Relaxed point defects in Ag2CdSiSe3S (Cm)

Each is one defect in a periodic cell, named by the atoms that it adds and removes. Nearby atoms may have rearranged, and its site needn't be the most stable one. Unless it was free, the lattice is the bulk crystal's, which may come from another functional.

One Se vacancy (Ag12Cd6S6Se17Si6, charge +2), relaxed in r2SCAN+rVV10:
47
Lattice="3.9692 8.1486 -5.9284 4.0808 8.1486 5.9443 8.05 -8.1486 0.016" pbc="T T T"
S 11.896 -0.045 -4.366
S 7.861 3.973 -4.316
Si 10.109 -0.533 -3.463
Cd 10.134 4.636 -3.434
Si 6.124 4.02 -3.058
Cd 6.152 8.032 -3.039
Cd 2.12 3.993 -2.907
Se 5.656 10.324 -1.798
Se 6.239 2.163 -1.736
Se 5.986 5.808 -1.653
Se 5.979 -2.263 -1.611
Se 10.012 -1.716 -1.603
Se 14.062 5.827 -1.634
Se 9.959 6.428 -1.59
Se 9.84 10.031 -1.627
Se 2.056 1.748 -1.542
Ag 11.901 10.448 -0.188
Ag 7.934 -6.334 -0.085
Ag 4.229 2.208 -0.083
Ag 7.602 10.069 -0.107
Ag 3.973 5.832 0.027
Ag 11.978 5.969 -0.041
Ag 7.864 6.455 0.016
Ag 8.045 14.272 -0.003
Ag 3.989 -2.197 0.121
Ag 7.876 -1.875 0.085
Ag 7.561 2.081 0.436
Ag 12.595 2.274 0.543
Se 8.397 -4.13 1.342
Se 4.369 0.034 1.445
Se 8.45 4.241 1.428
Se 12.392 8.243 1.369
Se 4.366 8.053 1.486
Se 8.378 12.131 1.498
S 7.871 0.017 1.706
S 3.84 3.988 1.661
S 7.86 8.274 1.654
S 11.978 4.257 1.767
Cd 10.175 -0.047 2.917
Si 6.113 0.076 2.935
Si 2.077 4.048 2.858
Cd 6.18 4.104 2.863
Si 10.187 4.094 2.921
Cd 10.124 8.038 2.854
Si 6.161 8.132 2.941
Se 10.058 2.249 4.242
Se 6.127 6.318 4.315

One Se vacancy (Ag12Cd6S6Se17Si6), relaxed in r2SCAN+rVV10:
47
Lattice="3.9692 8.1486 -5.9284 4.0808 8.1486 5.9443 8.05 -8.1486 0.016" pbc="T T T"
S 7.913 4.087 -4.176
S 11.786 0.075 -4.139
Cd 2.036 4.131 -3.011
Si 6.147 4.061 -2.965
Si 10.021 0.138 -2.907
Cd 6.051 8.134 -2.936
Cd 10.192 4.066 -2.777
Se 5.964 -2.3 -1.726
Se 9.978 -1.738 -1.557
Se 2.058 1.825 -1.629
Se 5.963 5.851 -1.551
Se 14.112 5.908 -1.63
Se 9.964 9.984 -1.609
Se 5.837 10.448 -1.587
Se 6.288 2.245 -1.534
Se 9.985 6.396 -1.508
Ag 8.951 1.84 -1.416
Ag 11.472 2.386 -0.462
Ag 8.005 -6.306 0.008
Ag 3.929 -2.247 -0.009
Ag 4.106 2.065 0.02
Ag 12.059 5.857 0.041
Ag 7.872 10.092 0.024
Ag 7.877 -1.844 0.08
Ag 11.957 10.368 0.082
Ag 8.033 14.492 0.116
Ag 3.882 6.04 0.16
Ag 7.904 6.078 0.218
Se 8.433 3.769 1.337
Se 4.306 8.332 1.409
Se 8.307 -4.081 1.512
Se 4.305 -0.072 1.544
Se 12.391 8.118 1.479
Se 8.424 12.236 1.541
S 7.807 0.12 1.607
S 11.912 3.931 1.62
S 3.813 4.02 1.634
S 7.836 8.156 1.617
Cd 6.188 4.029 2.804
Si 10.154 4.01 2.847
Si 6.16 0.002 2.925
Cd 10.081 0.027 2.859
Si 2.089 4.083 2.897
Si 6.092 8.188 2.863
Cd 10.108 8.163 2.881
Se 6.021 6.325 4.216
Se 10.064 2.262 4.332

One Se vacancy (Ag12Cd6S6Se17Si6, charge -2), loosely relaxed in r2SCAN+rVV10:
47
Lattice="3.9692 8.1486 -5.9284 4.0808 8.1486 5.9443 8.05 -8.1486 0.016" pbc="T T T"
S 11.545 0.026 -4.46
S 7.785 4.281 -4.277
Cd 5.949 8.114 -3.54
Si 9.948 0.006 -3.083
Si 6.061 4.091 -2.994
Cd 10.11 4.18 -3.05
Cd 5.888 0.025 -2.873
Se 10.063 6.509 -1.81
Se 2.189 1.763 -1.652
Se 10.025 1.854 -1.717
Se 5.886 5.97 -1.711
Se 5.907 10.255 -1.708
Se 10.081 -1.778 -1.644
Se 14.197 5.764 -1.639
Se 10.286 10 -1.608
Se 5.779 -2.301 -1.538
Se 5.831 2.341 -1.54
Ag 7.983 6.323 -0.179
Ag 8.054 10.027 -0.214
Ag 8.127 -6.188 -0.076
Ag 7.906 -1.817 -0.138
Ag 7.947 1.911 -0.078
Ag 12.011 6.04 -0.107
Ag 8.216 14.357 0.025
Ag 11.983 2.213 0.093
Ag 4.078 5.66 0.153
Ag 12.161 10.451 0.202
Ag 3.398 -1.516 0.599
Ag 4.232 1.026 1.279
Se 8.404 -4.024 1.441
Se 8.403 4.143 1.384
Se 4.36 8.068 1.381
S 7.868 8.181 1.54
Se 12.142 8.161 1.539
Se 8.376 12.152 1.458
S 8.074 0.023 1.564
S 3.846 3.668 1.598
S 11.895 4.174 1.658
Si 6.163 0.214 2.609
Si 6.153 8.187 2.817
Cd 10.221 -0.062 2.909
Si 2.133 3.936 2.877
Cd 6.151 4.035 2.857
Si 10.138 4.134 2.897
Cd 6.13 12.192 2.927
Se 10.124 2.277 4.247
Se 6.186 6.338 4.166

One Se vacancy (Ag12Cd6S6Se17Si6, charge -1, atomic moments summing to 0.6 μB), relaxed in r2SCAN+rVV10:
47
Lattice="3.9692 8.1486 -5.9284 4.0808 8.1486 5.9443 8.05 -8.1486 0.016" pbc="T T T"
S 11.74 0.008 -4.177
S 7.911 4.089 -4.218
Cd 2.068 4.018 -2.955
Si 6.163 4.034 -2.999
Cd 5.983 8.128 -2.965
Si 9.953 0.042 -2.918
Cd 10.215 4.062 -2.725
Se 5.973 -2.278 -1.653
Se 14.103 5.9 -1.663
Se 10.001 -1.863 -1.587
Se 2.025 1.757 -1.556
Se 6.333 2.221 -1.573
Se 5.969 5.832 -1.585
Se 9.978 6.477 -1.559
Se 10.002 10.05 -1.589
Se 5.829 10.445 -1.61
Ag 9.014 1.85 -1.52
Ag 11.421 2.779 -0.567
Ag 12.005 5.664 -0.05
Ag 4.159 2.107 -0.044
Ag 7.874 10.021 -0.029
Ag 7.947 -6.264 0.104
Ag 3.928 -2.17 0.057
Ag 7.948 -1.741 0.081
Ag 7.981 14.4 0.131
Ag 3.896 6.087 0.157
Ag 7.925 6.106 0.164
Ag 11.975 10.249 0.189
Se 8.433 3.844 1.402
Se 12.359 7.937 1.407
Se 4.328 8.346 1.437
Se 8.334 -4.011 1.474
Se 8.416 12.157 1.541
Se 4.288 0.014 1.56
S 7.805 0.205 1.605
S 3.847 4.032 1.623
S 7.829 8.142 1.65
S 11.917 3.9 1.724
Cd 6.196 4.074 2.827
Cd 10.085 0.05 2.856
Si 6.154 0.086 2.93
Si 10.141 4.035 2.918
Si 2.103 4.072 2.857
Cd 10.133 8.13 2.858
Si 6.085 8.153 2.899
Se 6.018 6.314 4.268
Se 10.043 2.261 4.372

One Se vacancy (Ag12Cd6S6Se17Si6, charge +1, atomic moments summing to 0.5 μB), relaxed in r2SCAN+rVV10:
47
Lattice="3.9692 8.1486 -5.9284 4.0808 8.1486 5.9443 8.05 -8.1486 0.016" pbc="T T T"
S 11.854 -0.207 -4.386
S 7.844 3.948 -4.337
Cd 10.116 4.652 -3.479
Si 10.137 0.019 -3.122
Si 6.126 4.038 -3.057
Cd 6.044 8.037 -3.131
Cd 2.127 4.146 -2.9
Se 5.696 10.335 -1.807
Se 6.165 2.179 -1.728
Se 6.007 5.827 -1.654
Se 14.034 5.847 -1.684
Se 5.994 -2.235 -1.632
Se 9.981 -1.683 -1.577
Se 1.998 1.812 -1.618
Se 9.977 6.437 -1.61
Se 9.885 10.06 -1.621
Ag 4.117 2.208 -0.094
Ag 11.985 5.864 -0.057
Ag 7.634 10.049 -0.116
Ag 11.929 10.204 -0.056
Ag 8.027 14.18 -0.091
Ag 7.963 -6.459 -0.004
Ag 3.896 5.803 -0.048
Ag 7.901 6.412 0.025
Ag 4.055 -2.202 0.138
Ag 7.912 -1.861 0.09
Ag 7.583 2.068 0.363
Ag 12.596 2.218 0.518
Se 8.385 -4.158 1.318
Se 8.445 4.207 1.449
Se 12.422 8.075 1.378
Se 4.353 0.052 1.457
Se 4.377 8.003 1.483
Se 8.378 12.118 1.503
S 7.881 8.263 1.648
S 7.866 0.036 1.706
S 3.848 4.003 1.655
S 11.963 4.192 1.763
Si 2.066 4.056 2.83
Cd 10.198 8.077 2.793
Cd 10.186 0.017 2.918
Si 6.108 0.107 2.935
Cd 6.17 4.14 2.876
Si 10.188 4.088 2.947
Si 6.174 8.155 2.927
Se 10.071 2.269 4.305
Se 6.171 6.357 4.33

In in place of one Si atom (Ag24Cd12InS12Se36Si11, charge -1), relaxed in r2SCAN+rVV10:
96
Lattice="-0.0558 12.2229 -5.9364 -7.9385 0 11.8567 8.1615 0 11.8887" pbc="T T T"
Se 1.946 9.981 -1.679
Se -2.055 10.42 -1.671
Ag -0.077 1.888 -0.003
Ag -0.058 6.279 0.006
Ag -0.081 10.021 0
Se 0.341 4.081 1.424
Se 0.322 12.212 1.434
S -0.173 0.009 1.626
S -0.159 8.149 1.64
Cd -1.905 4.046 2.849
Si -1.897 0.004 2.866
Si 2.113 4.069 2.889
Si -1.903 8.129 2.864
Cd 2.137 8.128 2.875
Cd -1.9 12.18 2.895
Se -2.008 6.309 4.242
Se -6.05 10.407 4.214
Se 2.055 10.405 4.233
Se -1.998 1.806 4.269
Se 1.986 2.248 4.25
Se 1.992 5.875 4.286
Se -2.017 9.914 4.273
Se 6.045 10.03 4.257
Ag -4.064 1.882 5.928
Ag -0.061 5.938 5.942
Ag -4.03 6.296 5.943
Ag 3.955 6.301 5.949
Ag -4.091 9.948 5.914
Ag 3.993 10.025 5.945
Ag -0.012 10.235 5.896
Ag 3.908 1.943 5.973
Ag -0.024 2.189 5.951
Se -3.616 4.07 7.345
Se 4.425 4.138 7.412
Se 0.384 8.105 7.394
S 3.896 0.016 7.53
S -4.12 0.001 7.559
S -0.103 4.057 7.577
S -4.121 8.13 7.597
S 3.914 8.165 7.593
Si 2.182 0.001 8.796
Si -1.846 4.032 8.805
Cd -5.841 4.101 8.799
Cd 2.183 4.101 8.82
Si -5.868 8.164 8.811
Si 2.172 8.164 8.828
Cd 6.211 8.162 8.821
Si 6.199 4.118 8.857
Cd -1.839 8.11 8.883
Se -6.001 1.819 10.147
Se 2.115 1.818 10.172
Se -1.971 2.233 10.196
Se 6.106 2.276 10.203
Se -1.941 5.817 10.212
Se -5.955 6.356 10.208
Se 2.062 6.356 10.227
Se 2.102 9.99 10.184
Se 6.103 5.922 10.257
Se -1.939 10.199 10.406
Ag 0.04 2.001 11.828
Ag -4.043 2.285 11.849
Ag 4.058 2.204 11.883
Ag -3.981 5.927 11.861
Ag 4.027 5.949 11.884
Ag 0.007 6.285 11.881
Ag 0.134 9.965 11.935
Ag -4.071 10.304 11.906
Ag 4.05 10.349 11.885
Se -3.759 0.003 13.102
S 0.171 0.005 13.269
Se 4.523 0.005 13.284
Se 0.434 4.116 13.349
Se -3.561 8.107 13.327
Se 4.48 8.146 13.305
S -4.07 4.096 13.544
S 3.966 4.075 13.512
S -0.043 8.106 13.569
Cd 2.252 0.002 14.639
Cd -5.812 0.001 14.66
In -1.78 0.004 14.768
Cd -1.788 4.13 14.846
Si 2.233 4.058 14.765
Cd 2.251 8.119 14.762
Si -1.793 8.179 14.781
Se 2.148 2.234 16.124
Se 2.163 5.863 16.17
Se -1.901 6.409 16.208
Se -1.882 2.026 16.353
Ag 0.1 5.971 17.806
Ag 0.092 10.353 17.806
Ag 0.182 2.29 17.889
Se 0.529 0.011 19.19
Se 0.514 8.162 19.246
S 0.014 4.164 19.508
Cd -1.736 0.044 20.595
Si 2.285 0.001 20.663

In in place of one Si atom (Ag24Cd12InS12Se36Si11, atomic moments summing to 0.8 μB), relaxed in r2SCAN+rVV10:
96
Lattice="-0.0558 12.2229 -5.9364 -7.9385 0 11.8567 8.1615 0 11.8887" pbc="T T T"
Se 1.958 9.98 -1.667
Se -2.052 10.424 -1.664
Ag -0.082 1.896 -0.005
Ag -0.065 6.27 0.005
Ag -0.072 10.018 0.004
Se 0.354 4.077 1.433
Se 0.313 12.215 1.434
S -0.177 0.013 1.623
S -0.167 8.145 1.639
Si -5.931 12.215 2.841
Si -1.9 0.004 2.868
Cd -1.898 4.051 2.852
Si 2.117 4.062 2.905
Si -1.912 8.127 2.862
Cd 2.115 8.127 2.886
Cd -1.904 12.182 2.894
Se -2.013 6.311 4.245
Se 6.041 10.034 4.245
Se -6.054 10.4 4.218
Se 2.064 10.412 4.234
Se -2.002 1.81 4.269
Se 2.002 2.238 4.266
Se 1.992 5.872 4.296
Se -2.012 9.917 4.275
Ag -4.056 1.884 5.931
Ag -0.026 2.189 5.947
Ag -0.068 5.947 5.948
Ag -4.036 6.308 5.946
Ag -4.077 9.936 5.911
Ag 4.01 10.019 5.947
Ag -0.004 10.245 5.894
Ag 3.93 1.962 5.986
Ag 3.95 6.322 5.954
Se -3.618 4.079 7.346
Se 4.44 4.153 7.404
Se 0.367 8.117 7.39
S 3.889 0.017 7.52
S -4.123 -0.001 7.56
S -0.102 4.057 7.573
S -4.127 8.137 7.601
S 3.904 8.172 7.602
Cd -5.885 12.216 8.726
Si 2.176 0.005 8.791
Si -1.843 4.034 8.801
Cd -5.829 4.103 8.818
Cd 2.192 4.104 8.808
Si -5.873 8.159 8.824
Si 2.158 8.169 8.829
Cd 6.205 8.163 8.835
Si 6.21 4.118 8.86
Cd -1.851 8.097 8.885
Se -6.001 1.811 10.155
Se 2.115 1.826 10.163
Se -1.979 2.233 10.196
Se 6.105 2.274 10.202
Se -1.929 5.813 10.22
Se -5.939 6.356 10.229
Se 2.052 6.358 10.221
Se 2.09 10.001 10.184
Se 6.098 5.919 10.263
Se -1.934 10.204 10.401
Ag 0.039 2.007 11.822
Ag 4.052 2.206 11.881
Ag -4.055 2.299 11.852
Ag -3.952 5.884 11.877
Ag 4.016 5.944 11.885
Ag 0.019 6.259 11.902
Ag 0.139 9.971 11.936
Ag -4.056 10.289 11.915
Ag 4.047 10.352 11.88
Se -3.771 0.007 13.093
S 0.18 0.015 13.263
Se 4.524 0.004 13.28
Se -3.584 8.087 13.328
Se 4.474 8.147 13.3
Se 0.438 4.101 13.354
S 3.97 4.073 13.515
S -4.051 4.071 13.568
S -0.058 8.104 13.554
Cd 2.266 0.018 14.644
In -1.78 0.007 14.753
Si 2.246 4.065 14.772
Cd 2.247 8.122 14.752
Si -1.807 8.178 14.774
Cd -1.765 4.152 14.864
Se 2.145 2.242 16.135
Se 2.156 5.871 16.169
Se -1.899 6.42 16.22
Se -1.878 2.025 16.352
Ag 0.099 5.973 17.82
Ag 0.078 10.35 17.808
Ag 0.175 2.287 17.893
Se 0.525 0.01 19.194
Se 0.509 8.165 19.259
S 0.033 4.158 19.517
Cd -1.746 0.049 20.589

Cu in place of one Cd atom (Ag12Cd5CuS6Se18Si6, charge +1, atomic moments summing to 1.5 μB), relaxed in r2SCAN+rVV10:
48
Lattice="3.9692 8.1486 -5.9284 4.0808 8.1486 5.9443 8.05 -8.1486 0.016" pbc="T T T"
S 7.841 4.094 -4.291
S 11.985 0.02 -4.151
Si 6.067 4.133 -3.093
Cu 5.997 8.137 -3.078
Si 10.176 0.004 -3.003
Cd 10.113 4.072 -2.993
Se 5.981 6.039 -1.823
Se 6.034 10.253 -1.835
Se 5.998 -2.248 -1.687
Se 5.983 2.335 -1.658
Se 10.059 -1.808 -1.602
Se 1.977 1.797 -1.64
Se 10.053 1.806 -1.585
Se 14.083 5.819 -1.632
Se 10.001 6.345 -1.598
Se 9.999 9.955 -1.612
Ag 7.943 -6.333 0.041
Ag 3.982 -2.126 0.045
Ag 7.953 -1.897 0.01
Ag 7.942 1.872 0.018
Ag 12.158 2.194 -0.045
Ag 4.071 5.958 -0.002
Ag 12.031 5.974 0.02
Ag 7.84 6.273 -0.034
Ag 7.87 10.038 -0.001
Ag 11.99 10.356 0.033
Ag 3.974 2.071 0.055
Ag 7.961 14.531 0.056
Se 8.363 4.089 1.43
Se 8.351 12.249 1.418
Se 8.365 -4.093 1.451
Se 4.335 8.156 1.469
Se 12.485 8.16 1.471
Se 4.152 -0.022 1.635
S 7.802 -0.013 1.65
S 3.882 4.05 1.602
S 11.916 4.062 1.633
S 7.885 8.151 1.645
Si 2.134 4.02 2.843
Si 6.071 -0.005 2.913
Cd 10.114 -0.037 2.906
Cd 6.142 4.071 2.909
Si 10.167 4.075 2.864
Si 6.143 8.145 2.889
Cd 10.2 8.199 2.881
Cd 6.135 12.223 2.909
Se 10.069 2.264 4.277
Se 6.06 6.345 4.301

Cu in place of one Cd atom (Ag12Cd5CuS6Se18Si6, atomic moments summing to 0.8 μB), relaxed in r2SCAN+rVV10:
48
Lattice="3.9692 8.1486 -5.9284 4.0808 8.1486 5.9443 8.05 -8.1486 0.016" pbc="T T T"
S 7.815 4.087 -4.285
S 11.969 0.032 -4.152
Si 6.045 4.12 -3.081
Cu 5.988 8.137 -3.089
Si 10.17 0.014 -3.006
Cd 10.096 4.074 -2.998
Se 5.947 6.031 -1.835
Se 6.035 10.262 -1.848
Se 5.985 -2.244 -1.688
Se 5.975 2.313 -1.662
Se 10.05 -1.808 -1.619
Se 1.979 1.805 -1.65
Se 10.035 1.814 -1.592
Se 14.098 5.823 -1.629
Se 10.009 6.334 -1.59
Se 9.985 9.952 -1.618
Ag 12.158 2.229 -0.064
Ag 7.823 6.253 -0.07
Ag 7.951 -6.317 0.038
Ag 3.962 -2.137 0.034
Ag 7.944 -1.878 -0.002
Ag 7.942 1.882 0.021
Ag 4.048 5.993 -0.007
Ag 12.042 5.973 0.015
Ag 7.855 10.013 -0.008
Ag 11.98 10.355 0.025
Ag 3.974 2.052 0.059
Ag 7.982 14.526 0.072
Se 8.356 4.096 1.443
Se 8.339 12.226 1.41
Se 8.36 -4.074 1.454
Se 4.324 8.189 1.465
Se 12.472 8.16 1.471
Se 4.157 -0.031 1.636
S 3.867 4.065 1.579
S 11.899 4.067 1.639
S 7.863 8.122 1.635
S 7.792 -0.006 1.657
Si 2.134 4.029 2.838
Si 6.058 -0.017 2.917
Cd 10.105 -0.033 2.905
Cd 6.115 4.063 2.893
Si 10.153 4.077 2.874
Si 6.129 8.151 2.887
Cd 10.177 8.191 2.868
Cd 6.124 12.223 2.899
Se 10.066 2.265 4.278
Se 6.047 6.342 4.285

Cu in place of one Cd atom (Ag24Cd11CuS12Se36Si12, charge -1), relaxed in r2SCAN+rVV10:
96
Lattice="-0.0558 12.2229 -5.9364 -7.9385 0 11.8567 8.1615 0 11.8887" pbc="T T T"
Se 1.979 10.121 -1.811
Se -2.016 10.415 -1.64
Ag -0.056 1.801 0.042
Ag -0.056 6.278 0.013
Ag 0.062 10.009 -0.039
Se 0.341 4.064 1.413
S -0.16 8.166 1.638
S -0.027 0.005 1.75
Si -1.822 0 2.886
Cd -1.877 4.045 2.873
Si 2.122 3.992 2.878
Cd 2.122 8.101 2.895
Si -1.899 8.153 2.874
Si 2.119 12.211 2.886
Se 2.036 2.094 4.114
Se -1.958 1.805 4.3
Se 2.041 5.822 4.275
Se -1.991 6.333 4.257
Se -2.005 9.96 4.269
Se 6.087 9.962 4.293
Se -6.011 10.426 4.264
Se 2.035 10.392 4.279
Ag -4.033 1.881 5.919
Ag 3.898 1.877 5.903
Ag 0.13 2.222 5.891
Ag -0.007 5.942 5.934
Ag -4.038 6.268 5.935
Ag -0.024 10.355 5.946
Ag 4.002 6.256 5.959
Ag 4.024 10.044 5.953
Ag -4.024 10.124 5.979
Se 0.396 0.002 7.378
Se 4.422 4.046 7.38
Se -3.634 4.072 7.37
Se 0.385 8.143 7.377
Se 4.471 12.221 7.399
S -4.142 8.158 7.538
Se -3.815 12.217 7.532
S -4.139 0.004 7.558
S 3.904 -0.001 7.574
S -0.108 4.061 7.573
S 3.92 8.149 7.581
Cu -5.962 12.211 8.75
Si -5.873 0.012 8.806
Cd -1.849 0.001 8.801
Cd -5.873 4.116 8.827
Si -1.848 4.069 8.812
Cd 2.177 4.059 8.814
Si 6.204 4.066 8.83
Si 2.176 8.148 8.812
Si -5.874 8.23 8.802
Cd -1.88 8.171 8.809
Cd 6.222 8.171 8.826
Si -1.936 12.221 8.817
Se -5.951 1.825 10.193
Se 2.096 1.798 10.227
Se -1.957 2.262 10.208
Se 6.141 2.256 10.227
Se -1.943 5.886 10.199
Se 6.121 5.886 10.214
Se 2.088 6.336 10.209
Se -5.962 6.401 10.194
Se 2.089 9.966 10.193
Se -1.958 10.411 10.234
Ag -4.098 10.337 11.832
Ag 0.025 1.872 11.879
Ag -3.975 2.09 11.927
Ag 4.086 2.181 11.894
Ag -4.004 5.976 11.874
Ag 4.071 5.953 11.886
Ag 0.033 6.271 11.881
Ag 0.038 10.035 11.867
Ag 4.07 10.354 11.868
Se 0.442 4.071 13.316
Se -3.575 8.172 13.308
Se 4.476 8.154 13.316
S -0.117 0.002 13.519
S -4.088 4.073 13.468
S 3.978 4.073 13.522
S -0.051 8.155 13.51
Cd 2.221 0.002 14.701
Cd -1.829 4.047 14.741
Cd -1.807 12.219 14.731
Si 2.233 4.073 14.751
Si -1.791 8.155 14.751
Cd 2.234 8.162 14.76
Se 2.145 2.256 16.134
Se 2.142 5.882 16.146
Se -1.886 6.333 16.132
Se -1.896 1.81 16.168
Ag 0.096 2.201 17.807
Ag 0.088 5.962 17.822
Ag 0.109 10.431 17.857
Se 0.507 0.004 19.246
Se 0.506 8.164 19.225
S 0.006 4.076 19.45

Sb in place of one Se atom (Ag12Cd6S6SbSe17Si6, charge +1), loosely relaxed in r2SCAN+rVV10:
48
Lattice="3.9692 8.1486 -5.9284 4.0808 8.1486 5.9443 8.05 -8.1486 0.016" pbc="T T T"
S 11.91 -0.208 -4.571
S 7.837 4.088 -4.363
Cd 10.167 4.437 -3.314
Si 10.27 -0.095 -3.22
Cd 6.03 8.019 -3.188
Cd 2.105 4.044 -2.98
Si 6.177 4.03 -3.032
Se 5.379 10.34 -1.853
Sb 10.574 2.08 -1.83
Se 10.12 -1.774 -1.676
Se 6.039 5.854 -1.651
Se 6.016 -2.179 -1.592
Se 1.953 1.779 -1.602
Se 6.403 2.237 -1.579
Se 14.006 5.758 -1.622
Se 9.975 6.438 -1.623
Se 9.779 10.025 -1.503
Ag 4.142 2.23 -0.259
Ag 7.429 9.855 -0.25
Ag 8.054 -1.362 -0.119
Ag 8.557 1.905 0.037
Ag 3.988 5.654 -0.018
Ag 11.941 5.947 0.033
Ag 11.903 10.326 -0.035
Ag 8.014 13.977 -0.027
Ag 7.952 -6.201 0.126
Ag 4.005 -2.068 0.113
Ag 7.967 6.295 0.114
Ag 11.39 1.94 0.713
Se 8.409 -3.803 1.141
Se 12.454 8.162 1.435
Se 4.348 0.145 1.46
Se 4.354 7.898 1.529
Se 8.366 4.115 1.554
Se 8.423 11.941 1.551
S 3.796 3.879 1.705
S 11.914 4.13 1.75
S 7.86 8.246 1.658
S 7.874 0.166 1.804
Si 9.995 -4.059 2.749
Si 6.156 8.122 2.945
Cd 10.181 8.176 2.872
Cd 10.172 -0.038 3.048
Si 6.073 0.125 2.966
Cd 6.097 4.08 2.965
Si 10.169 4.145 2.986
Se 6.13 6.327 4.345
Se 10.068 2.306 4.354

N in place of one S atom (Ag12Cd6NS5Se18Si6, charge -1), relaxed in r2SCAN+rVV10:
48
Lattice="3.9692 8.1486 -5.9284 4.0808 8.1486 5.9443 8.05 -8.1486 0.016" pbc="T T T"
S 7.828 4.062 -4.319
N 11.746 -0.004 -4.079
Si 10.349 -0.003 -3.177
Cd 5.704 8.141 -3.212
Cd 10.133 4.038 -3.054
Si 6.081 4.088 -3.084
Se 5.998 -2.258 -1.66
Se 10.039 -1.776 -1.69
Se 10.049 1.78 -1.692
Se 5.991 2.272 -1.688
Se 6.027 5.906 -1.704
Se 10.026 6.317 -1.662
Se 6.028 10.375 -1.711
Se 1.882 1.814 -1.636
Se 14.146 5.858 -1.623
Se 10.022 9.94 -1.632
Ag 3.922 -2.164 -0.009
Ag 8.01 -1.915 0.014
Ag 8.005 1.874 -0.021
Ag 3.924 2.158 -0.024
Ag 12.016 2.216 -0.018
Ag 3.957 5.952 -0.036
Ag 12.048 5.972 -0.012
Ag 7.966 6.273 0.026
Ag 12.056 10.315 -0.014
Ag 7.95 10.063 0.059
Ag 7.945 14.806 0.232
Ag 7.972 -6.637 0.262
Se 8.41 -4.145 1.414
Se 12.496 8.144 1.443
Se 4.347 8.157 1.443
Se 8.373 12.313 1.415
Se 4.243 0 1.505
Se 8.365 4.063 1.486
S 7.835 -0.007 1.638
S 3.872 4.069 1.608
S 11.908 4.089 1.642
S 7.881 8.153 1.691
Si 6.082 -0.01 2.879
Cd 10.135 -0.007 2.917
Si 2.134 4.063 2.864
Cd 6.114 4.081 2.929
Si 10.184 4.065 2.902
Cd 10.257 8.146 2.866
Si 6.119 8.154 2.911
Cd 6.155 12.236 2.917
Se 10.19 2.27 4.32
Se 5.964 6.352 4.321

N in place of one S atom (Ag12Cd6NS5Se18Si6, charge +1), relaxed in r2SCAN+rVV10:
48
Lattice="3.9692 8.1486 -5.9284 4.0808 8.1486 5.9443 8.05 -8.1486 0.016" pbc="T T T"
S 7.855 4.105 -4.314
N 11.772 0.019 -4.059
Si 10.342 0.012 -3.17
Cd 5.754 8.153 -3.186
Si 6.104 4.118 -3.091
Cd 2.107 4.06 -3
Cd 10.134 4.08 -3.032
Se 10.066 -1.762 -1.687
Se 10.061 1.791 -1.688
Se 6.017 2.311 -1.668
Se 6.008 5.917 -1.672
Se 6.012 10.389 -1.673
Se 6.056 -2.254 -1.63
Se 1.848 1.807 -1.602
Se 14.142 5.854 -1.626
Se 10.06 6.357 -1.635
Se 10.043 9.947 -1.622
Ag 3.934 -2.138 -0.051
Ag 3.914 2.149 -0.052
Ag 8.051 -1.941 0.039
Ag 8.015 1.94 -0.004
Ag 11.98 2.227 -0.003
Ag 3.925 5.925 -0.014
Ag 12.069 5.999 0.007
Ag 7.977 6.315 -0.004
Ag 7.972 10.073 0.034
Ag 12.05 10.349 -0.004
Ag 7.778 -6.622 0.288
Ag 7.846 14.805 0.269
Se 8.414 -4.175 1.429
Se 4.354 8.156 1.437
Se 8.38 12.338 1.416
Se 4.255 0.008 1.509
Se 8.392 4.112 1.5
Se 12.5 8.17 1.458
S 7.861 0.006 1.622
S 3.908 4.045 1.626
S 11.956 4.1 1.652
S 7.892 8.178 1.7
Si 6.103 0.007 2.859
Cd 10.157 -0.003 2.902
Si 2.165 4.05 2.861
Si 10.217 4.092 2.893
Si 6.126 8.171 2.914
Cd 10.241 8.169 2.894
Cd 6.149 4.117 2.962
Se 10.17 2.282 4.319
Se 5.945 6.385 4.354

N in place of one S atom (Ag12Cd6NS5Se18Si6, atomic moments summing to 0.8 μB), loosely relaxed in r2SCAN+rVV10:
48
Lattice="3.9692 8.1486 -5.9284 4.0808 8.1486 5.9443 8.05 -8.1486 0.016" pbc="T T T"
S 7.812 4.079 -4.339
N 11.735 -0.004 -4.041
Si 10.303 -0.002 -3.159
Si 6.081 4.108 -3.088
Cd 10.095 4.056 -3.062
Cd 5.719 8.14 -3.148
Se 6.012 -2.257 -1.658
Se 10.039 -1.773 -1.68
Se 10.043 1.79 -1.697
Se 5.993 2.282 -1.701
Se 6.016 5.904 -1.676
Se 10.033 6.318 -1.656
Se 6.006 10.382 -1.683
Se 1.868 1.816 -1.637
Se 14.15 5.85 -1.635
Se 10.019 9.932 -1.629
Ag 3.92 -2.15 -0.037
Ag 8.004 -1.957 0.035
Ag 7.992 1.891 -0.011
Ag 3.927 2.124 -0.039
Ag 11.984 2.216 -0.004
Ag 3.941 5.93 -0.019
Ag 12.064 5.983 -0.02
Ag 7.99 6.284 0.031
Ag 12.062 10.326 -0.03
Ag 7.96 10.074 0.06
Ag 8.02 -6.682 0.293
Ag 7.984 14.826 0.277
Se 8.389 -4.195 1.414
Se 4.325 8.151 1.435
Se 12.487 8.151 1.438
Se 8.349 12.343 1.415
Se 4.222 -0.008 1.509
Se 8.357 4.072 1.49
S 7.818 -0.02 1.622
S 3.865 4.039 1.602
S 11.9 4.096 1.635
S 7.862 8.168 1.689
Si 6.066 -0.015 2.872
Cd 10.113 -0.002 2.909
Si 2.135 4.048 2.862
Cd 6.102 4.073 2.932
Si 10.179 4.061 2.903
Cd 10.236 8.146 2.864
Si 6.094 8.157 2.904
Cd 6.125 12.236 2.916
Se 10.201 2.267 4.327
Se 5.947 6.353 4.318
